Relaxed structures: amorphous SiO2/HfO2 with an oxide layer of 75% Sr and 25% Be

Each slab has the added oxide between SiO2 below and HfO2 above. Learned potentials melted, quenched and relaxed it. DFT then relaxed only its middle, for up to 12 steps.

A slab (Be2Hf24O104Si24Sr6), relaxed in r2SCAN:
160
Lattice="10.5 0 0 0 10.5 0 0 0 29" pbc="T T F"
O 1.267 0.123 5.38
O 0.49 7.967 5.485
O 6.557 0.323 5.575
O 2.345 2.781 5.552
O 9.202 10.196 5.621
O 3.813 0.568 5.692
O 9.549 5.747 5.873
Si 2.338 1.19 6.01
O 1.743 5.409 6.038
O 5.148 8.707 5.981
Si 0.176 9.542 5.953
O 7.135 4.186 6.199
Si 5.132 10.328 6.238
O 4.388 4.452 6.266
Si 0.481 6.482 6.271
O 7.004 6.656 6.294
Si 2.765 4.144 6.408
Si 7.849 10.387 6.506
Si 8.097 5.47 6.574
Si 6.256 7.944 6.913
Si 5.749 4.013 7.089
O 7.51 8.94 7.177
O 1.971 1.234 7.593
O 5.652 2.505 7.643
O 0.181 9.492 7.567
O 7.8 0.941 7.767
O 0.517 6.892 7.845
O 5.297 0.058 7.863
O 2.685 3.723 7.978
O 8.501 5.274 8.149
O 5.387 7.601 8.243
Si 6.307 1.23 8.415
O 5.978 4.854 8.479
Si 0.326 8.301 8.635
Si 2.272 2.344 8.723
Si 5.628 6.281 9.273
O 0.91 2.563 9.491
O 9.434 8.524 9.465
Sr 9.632 1.23 9.597
O 1.522 8.685 9.647
O 3.425 1.767 9.723
Si 8.342 5.349 9.759
O 6.61 1.28 9.981
O 7.063 6.308 10.055
O 4.426 6.175 10.308
O 8.473 3.85 10.387
O 9.51 6.202 10.556
Si 9.311 7.789 10.915
O 4.119 3.773 11.223
Si 1.402 9.123 11.233
O 0.73 0.148 11.31
Si 3.605 2.275 11.256
Si 6.377 1.264 11.64
Si 4.079 5.369 11.723
O 8.024 8.169 11.697
O 0.16 8.157 11.759
O 4.79 1.355 11.916
O 9.922 2.288 11.947
Si 8.607 3.347 11.989
O 5.426 8.519 12.123
O 2.685 8.986 12.089
O 2.236 2.163 12.17
O 7.236 2.507 12.192
O 7.113 10.487 12.249
O 2.588 5.593 12.258
Si 0.784 1.402 12.424
Si 6.879 8.894 12.621
Be 4.087 8.856 12.775
O 5.091 5.45 12.948
Sr 0.36 5.823 12.857
O 8.753 4.499 13.036
O 0.671 0.98 13.944
O 7.351 8.561 14.133
O 4.04 9.159 14.243
Sr 3.246 4.104 14.261
O 10.097 7.446 14.634
Sr 6.725 5.271 14.702
Be 8.579 7.834 14.832
O 0.655 4.672 14.941
Sr 1.629 9.133 15.116
O 5.383 3.354 15.188
Sr 10.175 2.519 15.655
O 5.609 0.763 15.761
Hf 5.054 9.318 15.901
O 8.146 6.973 16.012
Hf 10.264 5.946 16.164
Si 5.21 2.22 16.284
O 8.783 4.359 16.318
O 3.344 4.958 16.443
O 1.878 7.115 16.372
O 4.645 7.326 16.37
O 3.41 9.845 16.778
O 3.644 2.255 16.932
Si 3.314 6.552 16.903
O 6.72 9.244 17.289
O 6.212 2.488 17.623
O 0.865 9.868 17.564
O 8.825 1.908 17.747
O 0.913 5.079 17.678
O 6.485 5.46 17.736
O 1.223 2.273 17.756
Hf 7.489 7.404 17.901
Hf 2.504 0.592 17.985
Hf 2.573 3.91 18.002
Hf 7.863 3.902 18.038
O 9.125 6.177 18.266
Hf 7.873 0.161 18.361
O 3.541 6.265 18.53
O 8.851 8.82 18.545
O 3.934 0.781 19.285
O 4.088 3.814 19.3
Hf 0.16 9.27 19.343
Hf 10.401 2.124 19.406
Hf 0.104 5.566 19.448
Hf 5.29 5.591 19.398
Hf 5.254 2.139 19.5
O 9.315 3.844 19.451
O 9.369 0.414 19.724
O 6.539 7.185 19.726
O 1.377 0.467 19.832
O 6.691 0.664 19.794
O 0.924 7.419 19.788
O 1.382 3.883 19.863
O 6.605 3.925 19.857
O 0.152 2.167 21.522
O 5.398 2.172 21.527
O 0.144 5.671 21.526
O 5.396 5.666 21.513
O 0.145 9.161 21.528
O 5.398 9.162 21.521
O 2.676 2.165 21.721
O 7.925 2.169 21.716
O 2.67 5.666 21.714
O 7.923 5.669 21.725
O 2.673 9.165 21.716
O 7.924 9.17 21.729
Hf 1.561 0.415 22.007
Hf 6.812 0.419 22.011
Hf 1.56 3.916 22.005
Hf 6.809 3.919 22.006
Hf 1.555 7.416 22.01
Hf 6.811 7.418 22.006
Hf 4.144 2.166 23.11
Hf 9.396 2.168 23.105
Hf 4.146 5.665 23.098
Hf 9.394 5.668 23.113
Hf 4.144 9.163 23.103
Hf 9.396 9.167 23.115
O 0.189 0.418 23.478
O 2.998 0.414 23.534
O 5.438 0.415 23.479
O 8.249 0.424 23.539
O 0.189 3.919 23.478
O 2.998 3.917 23.531
O 5.438 3.923 23.478
O 8.247 3.916 23.535
O 0.188 7.418 23.488
O 2.997 7.416 23.53
O 5.437 7.412 23.474
O 8.246 7.419 23.54

A slab (Be2Hf24O104Si24Sr6), relaxed in r2SCAN:
160
Lattice="10.5 0 0 0 10.5 0 0 0 29" pbc="T T F"
O 7.506 3.908 5.249
O 5.923 6.235 5.439
O 10.264 2.8 5.527
Si 8.931 3.667 6.036
Si 6.281 4.722 6.011
O 4.933 3.802 6.082
O 3.517 6.931 6.068
O 5.306 8.948 6.081
O 1.143 0.468 6.157
O 2.437 2.69 6.163
O 9.44 5.187 6.345
Si 5.055 7.336 6.305
O 4.754 1.205 6.375
Si 0.943 2.064 6.442
O 1.452 8.335 6.563
Si 3.985 2.627 6.712
O 1.377 5.684 6.888
Si 4.836 10.209 7.04
Si 2.263 7.018 7.071
Si 1.723 9.815 7.142
O 8.547 2.899 7.418
O 6.855 5.044 7.5
O 3.308 9.922 7.467
Si 10.419 5.594 7.567
O 5.298 7.05 7.892
O 0.447 2.175 8.012
O 3.798 2.827 8.316
O 10.167 6.987 8.343
O 5.816 10.239 8.345
Si 6.586 6.3 8.484
O 7.691 7.498 8.549
Si 9.658 3 8.597
O 1.031 9.946 8.564
O 10.247 4.505 8.749
O 2.628 7.058 8.652
Si 9.041 7.437 9.419
Si 5.255 0.023 9.826
Si 3.771 2.722 9.934
O 6.481 5.643 9.941
O 9.513 8.89 9.887
O 9.149 2.423 9.982
Si 0.532 9.434 10.021
O 4.059 1.084 10.082
Si 2.452 6.985 10.259
O 4.525 9.157 10.26
O 2.241 2.975 10.529
O 1.526 8.283 10.613
O 1.775 5.591 10.661
O 8.82 6.463 10.696
O 6.488 0.345 10.821
O 4.724 3.428 10.961
O 0.313 0.056 11.206
Si 7.499 5.627 11.228
O 3.844 6.982 11.202
Si 9.212 3.099 11.458
Si 1.639 4.187 11.466
O 7.969 4.098 11.603
O 0.07 3.907 11.693
Si 4.524 8.4 11.666
O 6.003 8.756 12.321
Si 6.787 10.227 12.297
Si 9.735 0.296 12.404
O 8.376 9.885 12.44
O 9.18 1.825 12.466
O 6.701 6.185 12.455
Sr 3.72 1.227 12.696
O 3.498 9.054 12.723
O 2.321 4.302 12.934
Sr 4.805 4.78 12.964
O 6.2 0.686 13.433
O 1.633 1.962 13.698
O 10.431 10.485 13.845
Be 1.977 3.389 14.164
Be 5.992 2.048 14.292
O 4.615 2.69 14.305
Si 2.994 8.686 14.282
O 1.867 7.611 14.429
Sr 6.947 7.449 14.48
Si 1.221 0.698 14.6
O 2.514 10.241 14.603
O 8.746 5.771 14.925
O 7.194 2.634 15.019
O 4.375 8.274 15.068
O 5.884 5.296 15.243
Sr 8.667 0.828 15.668
O 1.843 3.802 15.658
Hf 7.602 4.469 15.717
Sr 0.524 6.093 15.654
O 0.667 1.16 16.023
O 7.908 9.005 15.976
Sr 4.323 3.934 16.61
O 9.453 3.338 16.686
Hf 4.134 7.873 17.071
Hf 1.039 2.753 17.227
O 2.842 9.334 17.209
O 3.112 6.209 17.268
O 7.061 4.775 17.739
O 6.029 7.508 17.743
O 6.203 0.006 17.808
O 9.914 5.665 17.945
Hf 7.606 9.102 17.852
O 9.277 10.331 17.854
O 2.254 1.292 18.234
O 2.441 3.848 18.49
Hf 8.874 3.928 18.558
O 4.897 2.61 18.911
O 10.45 2.651 18.998
O 7.86 2.245 19.099
O 1.187 7.82 19.13
Hf 2.498 9.564 19.084
Hf 6.472 6.168 19.215
O 8.127 7.591 19.192
O 3.75 7.938 19.199
Hf 2.701 6.121 19.293
Hf 6.158 1.12 19.402
Hf 9.56 0.867 19.472
Hf 10.014 6.821 19.52
Hf 3.114 2.302 19.623
O 4.581 5.402 19.837
O 4.199 0.215 19.933
O 8.093 5.176 20.011
O 0.825 10.424 20.004
O 7.819 10.357 20.019
O 0.923 5.371 20.05
O 2.679 1.26 21.605
O 6.179 1.264 21.605
O 9.68 1.259 21.606
O 2.678 6.507 21.589
O 6.175 6.511 21.588
O 9.681 6.508 21.592
O 2.679 3.978 21.79
O 6.18 3.982 21.792
O 9.682 3.978 21.788
O 2.678 9.233 21.797
O 6.18 9.236 21.8
O 9.678 9.232 21.796
Hf 0.931 5.095 22.071
Hf 4.428 5.094 22.071
Hf 7.932 5.094 22.069
Hf 0.929 10.346 22.088
Hf 4.429 10.346 22.087
Hf 7.93 10.348 22.09
Hf 2.679 2.51 23.188
Hf 6.18 2.512 23.187
Hf 9.681 2.512 23.187
Hf 2.678 7.753 23.178
Hf 6.178 7.754 23.178
Hf 9.678 7.756 23.18
O 0.932 6.458 23.548
O 4.427 6.457 23.546
O 7.927 6.46 23.542
O 0.932 1.213 23.564
O 4.43 1.212 23.563
O 7.93 1.214 23.564
O 0.929 3.656 23.606
O 4.428 3.655 23.604
O 7.932 3.657 23.602
O 0.927 8.9 23.609
O 4.427 8.898 23.608
O 7.929 8.9 23.611

A slab (Be2Hf24O104Si24Sr6), relaxed in r2SCAN:
160
Lattice="10.5 0 0 0 10.5 0 0 0 29" pbc="T T F"
O 0.204 5.249 5.417
O 2.096 7.242 5.55
O 9.776 2.42 5.671
O 7.091 1.838 5.817
O 10 7.893 5.772
O 7.37 8.236 5.755
O 4.869 7.239 5.886
O 8.949 10.359 5.881
Si 0.604 6.722 6.037
Si 8.625 1.405 6.303
Si 10.411 3.842 6.254
O 4.255 3.054 6.422
Si 3.409 7.758 6.395
Si 8.78 8.806 6.354
O 3.461 9.398 6.419
Si 6.324 7.329 6.608
Si 5.748 2.313 6.705
O 1.421 3.504 6.837
O 7.015 5.874 6.797
O 5.224 0.851 7.226
O 9.135 4.276 7.166
Si 2.862 2.906 7.343
O 2.651 1.291 7.413
Si 3.783 0.12 7.45
O 6.499 3.457 7.577
Si 7.624 4.631 7.621
O 0.657 6.54 7.655
O 8.755 1.414 7.946
O 3.221 7.095 7.873
O 8.639 8.682 8.002
O 6.136 8.044 8.071
Si 1.826 6.92 8.696
O 3.176 3.6 8.802
O 3.758 9.966 8.911
Si 7.291 8.768 8.961
O 7.843 4.937 9.184
O 7.026 10.352 9.209
Si 8.136 1.101 9.392
O 1.666 8.328 9.498
O 1.784 5.631 9.707
O 7.348 2.374 10.043
Si 2.212 4.1 10.005
Si 2.62 9.538 10.025
O 9.557 0.904 10.185
O 1.052 2.942 10.181
O 1.724 0.373 10.332
Si 7.336 3.986 10.43
O 7.637 8.071 10.36
Si 0.511 1.443 10.684
O 5.82 4.331 10.951
O 3.263 4.089 11.248
O 4.361 6.611 11.196
O 3.401 9.109 11.394
O 8.419 4.218 11.586
Si 4.548 5.065 11.697
Si 7.41 8.076 11.999
Si 4.389 7.977 12.114
O 5.857 8.648 12.098
Sr 3.846 1.75 12.224
O 0.354 1.514 12.252
O 7.446 6.501 12.454
Si 8.401 5.238 12.869
O 8.344 8.955 12.918
O 9.913 5.851 13.104
O 2.042 5.792 13.221
O 4.546 5.033 13.287
O 4.014 7.63 13.655
Si 0.751 1.919 13.774
O 0.566 3.571 13.847
O 5.298 1.734 13.876
Si 0.736 5.209 13.867
O 2.274 1.531 14.001
Be 3.371 6.03 13.96
Sr 7.413 0.577 14.057
O 7.954 4.444 14.153
O 10.08 1.321 14.714
Sr 9.483 7.836 15.036
Sr 5.799 4.01 15.099
O 0.564 5.642 15.436
O 5.819 9.421 15.461
Sr 3.914 0.65 15.557
O 3.35 6.06 15.614
O 0.623 9.503 15.634
Hf 4.755 7.718 15.723
Be 10 0.134 15.849
Sr 9.421 3.444 15.825
O 6.296 6.403 15.919
O 8.478 9.945 15.912
O 7.303 2.271 16.121
O 3.223 8.823 16.612
Hf 1.954 5.712 17.046
Hf 6.996 9.566 17.189
O 10.417 0.672 17.331
O 8.648 5.065 17.364
Hf 1.448 9.514 17.419
O 3.061 3.895 17.484
O 5.33 0.802 17.584
O 0.762 7.551 17.6
O 2.416 1.275 17.717
O 0.747 3.958 17.686
O 5.942 4.238 17.742
O 5.599 7.95 17.681
O 8.227 7.974 17.758
Hf 6.99 6.154 17.888
Hf 6.817 2.249 17.985
Si 1.921 2.789 18.338
O 7.79 0.394 18.49
O 3.253 6.24 18.574
O 8.547 2.742 18.951
Hf 9.632 0.923 19.083
Hf 4.385 4.374 19.068
Hf 9.609 4.479 19.075
Hf 9.774 7.594 19.093
O 2.927 9.543 19.138
Hf 4.067 0.795 19.184
Hf 4.245 8.005 19.176
O 0.083 9.523 19.416
O 0.582 2.438 19.503
O 8.384 6.099 19.542
O 5.536 2.523 19.616
O 3.06 2.743 19.577
O 0.459 5.986 19.594
O 5.614 6.093 19.569
O 5.475 9.628 19.651
O 4.457 0.815 21.235
O 9.709 0.816 21.234
O 4.457 4.315 21.237
O 9.708 4.314 21.232
O 4.458 7.814 21.233
O 9.707 7.821 21.233
O 1.737 0.819 21.428
O 6.987 0.813 21.434
O 1.736 4.318 21.43
O 6.984 4.312 21.43
O 1.735 7.82 21.426
O 6.986 7.816 21.432
Hf 0.622 2.568 21.717
Hf 5.871 2.562 21.72
Hf 0.622 6.07 21.714
Hf 5.872 6.064 21.719
Hf 0.619 9.57 21.715
Hf 5.871 9.565 21.72
Hf 3.205 0.816 22.82
Hf 8.459 0.814 22.822
Hf 3.208 4.317 22.822
Hf 8.459 4.313 22.817
Hf 3.205 7.818 22.817
Hf 8.458 7.817 22.82
O 2.06 2.569 23.246
O 4.502 2.565 23.194
O 7.312 2.565 23.247
O 9.753 2.568 23.19
O 2.062 6.07 23.241
O 4.504 6.069 23.193
O 7.314 6.064 23.242
O 9.754 6.069 23.187
O 2.055 9.569 23.244
O 4.496 9.565 23.187
O 9.749 9.57 23.189
O 7.307 9.565 23.253

A slab (Be2Hf24O104Si24Sr6), relaxed in r2SCAN:
160
Lattice="10.5 0 0 0 10.5 0 0 0 28" pbc="T T F"
O 7.592 0.254 5.082
O 5.003 0.852 5.073
O 8.409 8.034 5.088
O 10.147 10.115 5.308
O 2.281 0.068 5.359
O 4.732 4.597 5.523
O 7.334 5.437 5.46
O 6.743 2.852 5.628
Si 8.635 9.6 5.61
Si 6.46 1.243 5.743
O 3.147 2.494 5.826
O 2.041 4.934 5.796
Si 3.574 0.929 5.871
O 9.927 5.965 5.893
Si 8.407 6.592 5.918
Si 6.264 4.363 6.078
Si 3.355 4.049 6.211
Si 0.918 10.482 6.257
Si 0.693 5.272 6.664
O 0.814 1.424 6.98
O 8.428 9.501 7.219
O 3.861 0.274 7.347
O 6.341 0.931 7.335
O 0.218 3.897 7.329
O 7.872 6.981 7.41
O 5.873 8.886 7.526
O 0.94 9.397 7.461
O 6.105 4.55 7.71
O 3.555 4.084 7.837
O 1.153 6.205 7.892
Si 7.405 8.448 7.915
Si 5.293 10.36 7.988
Si 0.314 2.493 8.07
O 9.287 2.164 8.463
Si 4.897 4.13 8.75
Si 1.173 9.42 9.035
O 2.75 9.28 9.329
O 1.209 2.489 9.415
O 4.939 2.641 9.376
Si 1.178 6.624 9.441
O 7.474 8.428 9.541
O 5.34 0.12 9.581
O 0.393 8.062 9.572
O 0.542 0.139 9.82
Si 8.68 2.349 9.961
O 5.141 5.035 10.077
O 2.631 6.857 10.122
O 7.223 1.781 10.234
O 4.884 8.089 10.239
O 8.961 3.891 10.339
O 0.492 5.498 10.308
Si 5.598 1.543 10.379
Si 3.32 8.296 10.485
Si 0.796 1.655 10.816
Si 6.387 8.21 10.789
O 9.615 1.549 11.044
Sr 9.083 9.696 11.133
Si 10.269 4.386 11.184
O 6.62 6.729 11.414
Si 5.69 5.415 11.556
O 0.793 3.238 11.705
O 1.793 0.913 11.87
O 5.075 1.563 11.889
O 2.997 8.954 11.922
O 6.737 9.316 11.857
Be 1.649 9.831 12.119
O 6.779 4.444 12.356
O 9.561 5.24 12.364
O 4.292 5.55 12.422
O 0.366 9.179 12.468
Sr 3.129 2.535 13.169
Si 8.185 4.849 13.205
Sr 4.885 9.703 13.436
Sr 10.431 7.286 13.666
Si 3.711 5.96 13.929
O 8.011 6.293 13.92
O 8.59 3.698 14.204
O 2.195 6.536 14.212
O 4.73 7.14 14.409
Sr 6.633 2.456 14.668
O 3.655 4.535 14.717
O 6.777 8.824 14.768
O 4.185 1.077 14.949
O 8.355 0.638 15.124
Hf 6.59 6.709 15.252
O 9.356 8.64 15.305
O 6.122 4.785 15.413
Si 8.048 9.575 15.361
Be 1.827 6.534 15.743
O 0.42 6.668 16.363
Sr 9.381 4.496 16.537
Hf 4.476 4.5 16.693
O 5.387 2.667 16.792
O 2.911 6.373 16.85
O 8.013 6.62 16.843
Hf 4.076 1.076 16.932
O 7.912 2.665 16.927
O 2.94 2.966 16.923
O 2.762 9.623 16.913
O 5.425 6.593 16.979
O 7.918 9.632 17.037
O 5.267 9.802 16.978
Hf 9.129 1.09 17.126
O 0.181 2.24 17.311
Hf 9.516 8.064 17.341
Hf 4.2 8.143 17.433
O 10.406 9.998 17.544
O 0.461 4.645 18.355
Hf 6.692 2.875 18.501
Hf 1.677 2.993 18.456
O 5.594 4.597 18.454
Hf 1.609 6.197 18.507
Hf 1.6 9.686 18.518
Hf 6.847 6.301 18.569
Hf 6.595 9.892 18.606
O 5.524 1.11 18.71
O 0.47 7.879 18.726
O 2.59 1.041 18.819
O 8.173 1.001 18.945
O 5.613 8.12 18.904
O 2.93 4.628 19.001
O 8.048 4.614 18.974
O 8.22 8.003 19.006
O 2.946 8.064 19.003
O 1.743 2.816 20.633
O 6.992 2.82 20.644
O 1.74 6.32 20.637
O 6.988 6.322 20.65
O 1.739 9.811 20.633
O 6.986 9.815 20.646
O 4.272 2.816 20.834
O 9.519 2.818 20.838
O 4.271 6.316 20.831
O 9.517 6.317 20.838
O 4.268 9.813 20.839
O 9.515 9.813 20.842
Hf 3.159 1.064 21.116
Hf 8.407 1.065 21.127
Hf 3.157 4.565 21.115
Hf 8.405 4.566 21.13
Hf 3.154 8.064 21.118
Hf 8.401 8.066 21.132
Hf 0.497 2.814 22.221
Hf 5.742 2.814 22.227
Hf 0.491 6.314 22.223
Hf 5.736 6.315 22.231
Hf 0.495 9.811 22.223
Hf 5.74 9.813 22.231
O 1.79 1.062 22.587
O 4.595 1.066 22.65
O 7.037 1.067 22.599
O 1.79 4.561 22.59
O 4.593 4.567 22.647
O 7.036 4.562 22.605
O 1.79 8.067 22.597
O 4.593 8.062 22.65
O 7.036 8.069 22.61
O 9.85 1.065 22.65
O 9.849 4.568 22.652
O 9.848 8.062 22.654

A slab (Be2Hf24O104Si24Sr6), relaxed in r2SCAN:
160
Lattice="10.5 0 0 0 10.5 0 0 0 29" pbc="T T F"
O 1.678 7.81 5.278
O 2.26 10.498 5.511
O 1.025 2.388 5.721
O 9.948 6.637 5.743
O 1.518 5.007 5.776
O 4.038 8.484 5.93
O 7.526 5.428 6.049
Si 2.509 8.99 6.036
Si 1.042 6.544 6.06
Si 2.102 1.363 6.386
O 3.497 2.172 6.376
O 5.216 6.1 6.411
O 5.687 0.768 6.536
O 5.747 3.474 6.451
Si 0.705 3.779 6.496
O 9.637 4.157 6.469
Si 9.001 5.64 6.598
Si 6.244 4.941 6.897
Si 4.938 7.596 6.939
Si 4.978 2.168 6.99
O 6.199 8.6 7.211
O 2.074 9.091 7.589
O 1.365 6.654 7.659
Si 6.011 10.142 7.677
O 1.629 1.094 7.935
O 0.963 3.523 8.098
O 8.922 6.267 8.09
O 7.383 0.137 8.345
O 4.189 7.248 8.307
O 9.574 1.588 8.394
O 6.573 4.87 8.504
O 4.911 2.234 8.634
Si 1.471 7.997 8.584
Si 0.591 2.062 8.738
O 4.709 10.22 8.703
O 10.448 8.305 9.011
Si 8.236 1.189 9.213
O 7.458 2.598 9.445
Si 9.684 6.859 9.428
Si 4.647 1.005 9.67
Si 6.811 4.01 9.867
Si 3.782 7.184 9.853
O 2.335 7.904 9.943
O 3.579 5.625 10.217
O 0.149 5.898 10.233
O 3.196 1.011 10.302
O 0.817 2.021 10.345
O 8.518 7.302 10.519
O 8.368 0.536 10.704
O 5.466 3.901 10.809
O 7.895 4.739 10.835
O 4.752 7.958 10.843
O 5.718 0.972 10.871
Si 2.231 1.946 11.153
O 2.825 3.44 11.275
Si 4.063 4.532 11.316
Si 8.034 6.168 11.586
Si 6.979 0.327 11.653
O 6.837 9.203 11.658
O 6.573 6.602 12.118
Si 5.798 8.023 12.069
Sr 1.012 5.324 12.302
Sr 9.633 9.71 12.537
O 2.081 1.249 12.572
O 3.895 5.21 12.759
O 9.013 6.009 12.89
O 7.326 0.814 13.103
O 5.131 8.311 13.479
Si 1.375 1.551 14.004
O 0.812 3.042 13.971
O 0.43 7.37 13.951
O 0.404 0.32 14.207
Be 4.196 4.889 14.236
Si 9.36 7.042 14.226
O 8.494 8.395 14.172
O 4.12 3.428 14.747
Be 5.051 7.459 14.759
O 4.823 5.96 15.119
Sr 6.694 9.957 15.079
O 2.528 1.273 15.189
O 9.081 6.128 15.533
Sr 6.596 3.507 15.553
Sr 1.343 9.017 15.666
Si 3.69 2.301 15.819
Sr 9.918 3.62 15.827
O 8.322 1.614 15.955
O 5.223 8.21 16.067
O 5.096 1.567 16.201
O 2.967 2.758 17.23
Hf 4.944 6.622 17.244
O 8.052 4.435 17.306
O 2.919 7.972 17.392
O 5.498 4.423 17.461
O 0.043 7.683 17.473
O 0.158 10.37 17.545
O 0.22 5.093 17.645
O 3.243 5.464 17.642
Hf 8.741 0.942 17.712
Hf 8.844 6.277 17.66
O 7.04 10.07 17.657
O 6.955 6.989 17.759
O 3.466 0.196 17.916
O 10.27 2.36 18.005
Hf 1.65 6.558 18.147
Hf 5.465 1.009 18.193
Hf 1.693 1.248 18.189
O 7.294 2.088 18.528
Hf 3.607 3.978 19.04
Hf 6.803 4.026 18.979
O 5.006 7.818 19.02
Hf 6.912 8.658 19.173
Hf 3.398 9.043 19.16
Hf 10.403 9.015 19.197
O 4.989 2.53 19.329
Hf 0.118 3.904 19.284
O 8.769 7.764 19.279
O 1.84 2.703 19.49
O 8.757 4.964 19.616
O 1.659 7.897 19.622
O 8.828 10.352 19.613
O 1.73 5.17 19.704
O 5.293 10.19 19.685
O 1.632 10.414 19.681
O 5.178 5.149 19.757
O 3.465 3.92 21.333
O 6.967 3.92 21.334
O 10.467 3.921 21.336
O 3.466 9.17 21.322
O 6.964 9.172 21.323
O 10.467 9.175 21.32
O 3.466 1.196 21.517
O 6.966 1.196 21.52
O 10.466 1.201 21.518
O 3.466 6.444 21.528
O 6.967 6.444 21.526
O 10.467 6.447 21.516
Hf 1.715 0.081 21.804
Hf 5.215 0.08 21.802
Hf 8.716 0.083 21.803
Hf 1.715 5.329 21.817
Hf 5.216 5.33 21.818
Hf 8.717 5.329 21.818
Hf 3.466 2.662 22.912
Hf 6.966 2.662 22.914
Hf 10.466 2.663 22.916
Hf 3.466 7.918 22.909
Hf 6.967 7.919 22.909
Hf 10.467 7.917 22.903
O 1.716 1.513 23.335
O 5.214 1.513 23.333
O 8.716 1.513 23.337
O 1.717 3.955 23.289
O 5.215 3.955 23.287
O 8.715 3.955 23.291
O 1.712 6.768 23.338
O 5.217 6.769 23.341
O 8.72 6.769 23.338
O 1.715 9.208 23.275
O 5.214 9.209 23.276
O 8.713 9.208 23.272

A slab (Be2Hf24O104Si24Sr6), relaxed in r2SCAN:
160
Lattice="10.5 0 0 0 10.5 0 0 0 29" pbc="T T F"
O 0.426 2.668 5.328
O 5.72 2.302 5.393
O 3.056 2.138 5.45
O 8.345 2.953 5.48
O 6.562 4.777 5.959
Si 6.883 3.196 6.088
Si 4.426 1.811 6.241
Si 9.728 3.36 6.189
Si 1.737 2.535 6.284
O 10.031 4.957 6.314
O 4.343 6.039 6.283
O 3.531 8.483 6.361
O 1.696 6.511 6.462
O 4.562 0.267 6.617
Si 3.181 6.99 6.863
Si 5.746 5.693 7.008
O 1.871 3.975 7.052
Si 0.891 5.282 7.154
O 1.403 1.349 7.36
O 6.633 6.939 7.495
Si 4.098 9.515 7.484
O 4.299 2.592 7.664
O 6.863 2.815 7.683
O 9.836 2.84 7.743
O 9.449 0.381 8.218
Si 0.095 1.511 8.315
O 5.412 4.876 8.369
O 5.341 8.984 8.373
Si 5.512 3.273 8.483
O 3.284 7.019 8.498
O 7.892 8.933 8.545
O 2.936 9.624 8.636
O 0.522 5.616 8.692
Si 6.588 8.017 8.7
Si 2.634 8.242 9.435
Si 8.544 10.136 9.369
O 1.022 8.064 9.489
O 0.69 1.601 9.804
O 7.444 0.719 9.937
O 5.567 2.659 9.946
Si 0.294 6.642 9.908
O 6.313 7.457 10.162
O 9.334 6.54 10.491
O 9.118 9.446 10.718
Si 6.513 1.661 10.808
O 3.329 8.329 10.917
O 1.298 6.204 11.16
Si 1.308 2.014 11.265
O 2.95 1.756 11.45
O 6.582 5.213 11.464
O 0.956 3.494 11.63
Si 6.463 6.829 11.604
O 7.326 2.743 11.742
O 5.456 0.935 11.81
Sr 9.423 4.437 11.949
Si 8.986 8.659 12.128
O 0.613 0.94 12.284
Si 4.209 1.806 12.427
O 7.725 7.533 12.384
Si 6.403 3.924 12.457
O 5.064 7.022 12.471
Si 3.769 8.086 12.454
O 4.843 3.368 12.623
Si 0.988 6.827 12.606
O 10.477 8.116 12.553
O 2.501 7.276 13.201
O 8.552 9.8 13.226
O 4.155 9.277 13.405
O 0.397 5.801 13.667
Si 0.32 1.361 13.826
O 7.091 4.328 13.813
O 4.005 1.288 13.975
O 9.573 2.358 14.049
Sr 3.574 5.107 14.315
O 1.62 2.187 14.406
Be 4.621 10.332 14.396
O 0.205 10.39 14.603
Si 9.162 9.769 14.757
Be 2.788 1.459 15.026
Sr 7.35 6.582 15.094
O 9.132 8.244 15.231
Sr 0.303 4.057 15.38
Sr 7.574 2.574 15.515
Sr 0.857 7.669 15.643
O 5.386 10.324 15.691
O 8.501 0.251 15.84
O 5.316 5.379 15.824
O 8.75 4.995 16.128
O 2.117 5.597 16.128
O 2.751 0.928 16.413
O 0.212 9.212 17.627
Hf 5.499 10.277 17.608
O 7.098 1.155 17.703
O 0.026 1.266 17.665
O 7.054 3.764 17.739
O 3.578 3.861 17.724
Hf 5.353 5.044 17.706
O 0.1 6.5 17.717
O 7.177 9.102 17.697
O 3.558 9.362 17.801
Hf 1.766 0.097 17.877
Hf 8.851 0.057 17.9
O 0.221 4 17.864
Hf 8.879 5.244 18.081
Hf 1.946 5.312 18.093
O 6.931 6.347 18.09
O 4.017 6.416 18.364
O 5.05 1.35 19.001
Hf 0.119 7.893 19.244
O 1.968 1.506 19.287
Hf 7.023 2.503 19.265
Hf 0.087 2.584 19.274
Hf 7.273 7.923 19.305
Hf 3.494 8.067 19.327
Hf 3.617 2.715 19.352
O 8.823 1.451 19.465
O 1.835 6.811 19.484
O 8.934 6.747 19.559
O 8.834 3.938 19.722
O 5.408 8.914 19.682
O 1.802 9.314 19.746
O 8.887 9.273 19.662
O 5.367 3.923 19.771
O 1.896 4.005 19.804
O 0.11 2.817 21.422
O 3.612 2.817 21.419
O 7.12 2.815 21.423
O 0.109 8.069 21.412
O 3.611 8.069 21.413
O 7.115 8.064 21.414
O 0.109 0.096 21.606
O 3.614 0.096 21.608
O 7.113 0.092 21.604
O 0.108 5.343 21.614
O 3.609 5.342 21.616
O 7.112 5.341 21.615
Hf 1.857 4.228 21.905
Hf 5.36 4.23 21.906
Hf 8.86 4.224 21.909
Hf 1.86 9.481 21.892
Hf 5.362 9.479 21.896
Hf 8.861 9.475 21.892
Hf 0.11 1.56 23.002
Hf 3.613 1.564 23.001
Hf 7.113 1.557 23.002
Hf 0.109 6.816 22.998
Hf 3.608 6.817 22.999
Hf 7.111 6.814 23.001
O 1.86 0.414 23.421
O 5.365 0.414 23.424
O 8.859 0.409 23.422
O 1.862 2.855 23.376
O 5.36 2.856 23.376
O 8.861 2.852 23.384
O 1.857 5.668 23.429
O 5.36 5.67 23.428
O 8.858 5.665 23.432
O 1.857 8.109 23.365
O 5.357 8.11 23.371
O 8.861 8.107 23.37
